Relaxed crystal structures

Pt3BiSbSe2 (C2/m), relaxed in r2SCAN:
{"group": "C2/m", "cell": {"a": 12.011, "b": 8.577, "c": 8.381, "beta": 134.17}, "sites": [["Pt", "4e", 0.25, 0.25, 0], ["Pt", "4g", 0, 0.2001, 0], ["Pt", "4i", 0.45, 0, 0.6457], ["Bi", "4i", 0.3086, 0, 0.815], ["Sb", "4i", 0.2452, 0, 0.2089], ["Se", "8j", 0.032, 0.2143, 0.3246]]}

Pt3Bi2Se2 (C2/m), relaxed in r2SCAN:
{"group": "C2/m", "cell": {"a": 11.786, "b": 8.901, "c": 8.439, "beta": 133.08}, "sites": [["Pt", "4e", 0.25, 0.25, 0], ["Pt", "4g", 0, 0.2199, 0], ["Pt", "4i", 0.4532, 0, 0.6594], ["Bi", "4i", 0.3028, 0, 0.8194], ["Bi", "4i", 0.2405, 0, 0.215], ["Se", "8j", 0.0312, 0.2251, 0.3199]]}

PtBiSb (P213), relaxed in r2SCAN:
{"group": "P2_13", "cell": {"a": 6.638}, "sites": [["Pt", "4a", 0.2597, 0.2597, 0.2597], ["Bi", "4a", 0.6224, 0.6224, 0.6224], ["Sb", "4a", 0.8759, 0.8759, 0.8759]]}

Pt2Bi3Sb (P21), relaxed in r2SCAN:
{"group": "P2_1", "cell": {"a": 6.702, "b": 6.707, "c": 6.704, "beta": 91.27}, "sites": [["Pt", "2a", 0.2382, 0, 0.5], ["Pt", "2a", 0.2479, 0.4895, 0.9893], ["Bi", "2a", 0.1181, 0.8645, 0.8709], ["Bi", "2a", 0.3743, 0.6218, 0.3718], ["Bi", "2a", 0.3795, 0.1215, 0.1306], ["Sb", "2a", 0.1247, 0.3664, 0.624]]}

Pt8Sb (I4/mmm), relaxed in r2SCAN:
{"group": "I4/mmm", "cell": {"a": 8.431, "c": 3.998}, "sites": [["Pt", "8h", 0.3333, 0.3333, 0], ["Pt", "8i", 0.3337, 0, 0], ["Sb", "2a", 0, 0, 0]]}
